Relaxed surfaces of Ti2Cu2P3 (R-3m)

Miller indices refer to the conventional cell with roughly a = 3.6 Å, c = 26.7 Å. A slab's termination, or an adsorbate's site, needn't be the most stable one. Unless it was free, the lattice is the bulk crystal's, which may come from another functional.

A (01-15) slab (8 Cu, 12 P and 8 Ti atoms), relaxed in r2SCAN:
28
Lattice="3.6363 0 0 1.8181 10.3649 0 0 0 24.538" pbc="T T F"
P 1.818 1.695 7.58
Cu 3.636 2.965 7.833
P 3.636 8.69 8.233
Ti 3.636 0.077 8.255
P 3.636 5.304 8.302
Ti 1.818 7.036 8.671
Cu 1.818 4.187 9.002
Cu 1.818 1.665 9.893
P 3.636 0.355 10.589
Ti 3.636 8.871 10.841
P 1.818 7.172 11.017
Ti 3.636 5.428 11.061
P 1.818 3.632 11.189
Cu 3.636 2.391 11.733
Cu 0 0.001 12.805
P 3.636 9.125 13.349
P 3.636 5.585 13.521
Ti 1.818 7.329 13.477
Ti 1.818 3.885 13.697
P 3.636 2.037 13.949
Cu 1.818 0.727 14.645
Cu 3.636 8.569 15.536
Ti 3.636 5.72 15.867
P 1.818 7.453 16.236
Ti 3.636 2.315 16.283
P 1.818 4.067 16.305
Cu 1.818 9.792 16.705
P 1.818 0.697 16.957

A (01-18) slab (10 Cu, 15 P and 10 Ti atoms), relaxed in r2SCAN:
35
Lattice="3.6363 0 0 0 12.2639 0 0 0 24.7217" pbc="T T F"
P 0 4.683 7.233
Cu 1.818 3.563 7.68
P 0 7.964 7.782
Ti 1.818 6.286 7.886
P 0 11.335 7.931
Ti 1.818 9.627 8.206
Cu 1.818 0.265 8.29
P 1.818 2.275 9.45
Cu 0 1.04 9.83
Ti 0 4.07 9.844
P 1.818 5.78 10.19
Cu 0 10.731 10.174
Ti 0 7.497 10.369
P 1.818 9.343 10.545
P 0 0.127 11.874
Ti 1.818 1.931 12.113
Cu 1.818 11.068 12.115
P 0 3.639 12.361
Ti 1.818 5.346 12.609
Cu 1.818 8.473 12.606
P 0 7.15 12.848
P 1.818 10.199 14.177
Ti 0 12.044 14.352
P 1.818 1.497 14.532
Cu 0 8.811 14.548
Ti 0 3.208 14.877
Cu 0 6.237 14.891
P 1.818 5.002 15.272
Cu 1.818 7.012 16.432
Ti 1.818 9.914 16.515
Ti 1.818 0.992 16.836
P 0 8.206 16.791
P 0 11.577 16.94
Cu 1.818 3.715 17.041
P 0 2.594 17.489

A (0 1 -1 11) slab (12 Cu, 18 P and 12 Ti atoms), relaxed in r2SCAN:
42
Lattice="3.6363 0 0 1.8181 14.6017 0 0 0 26.3227" pbc="T T F"
P 3.636 1.292 7.205
Cu 1.818 0.106 7.488
Ti 1.818 2.762 8.112
P 3.636 4.416 8.328
P 3.636 13.069 8.928
Ti 1.818 5.959 9.043
P 3.636 7.684 9.06
Ti 3.636 0.323 9.614
Cu 1.818 8.77 9.651
Cu 1.818 12.384 9.974
P 1.818 1.866 10.311
Ti 3.636 3.515 10.793
P 1.818 10.532 11.15
Cu 3.636 6.712 11.176
P 1.818 5.286 11.302
Cu 3.636 9.271 11.285
Ti 3.636 12.146 11.941
P 1.818 13.906 12.029
Ti 1.818 0.96 12.622
P 3.636 2.709 13.167
Cu 1.818 4.054 13.167
Cu 1.818 6.699 13.156
P 3.636 8.044 13.156
Ti 1.818 9.793 13.701
P 3.636 11.449 14.293
Ti 1.818 13.209 14.382
Cu 3.636 1.482 15.038
P 1.818 5.467 15.021
Cu 3.636 4.041 15.147
P 1.818 0.221 15.173
Ti 3.636 7.238 15.53
P 1.818 8.887 16.012
Cu 3.636 12.971 16.349
Cu 1.818 1.983 16.671
Ti 3.636 10.43 16.709
P 3.636 3.069 17.262
Ti 1.818 4.794 17.279
P 1.818 12.285 17.395
P 3.636 6.337 17.995
Ti 1.818 7.991 18.21
Cu 1.818 10.647 18.835
P 3.636 9.461 19.118
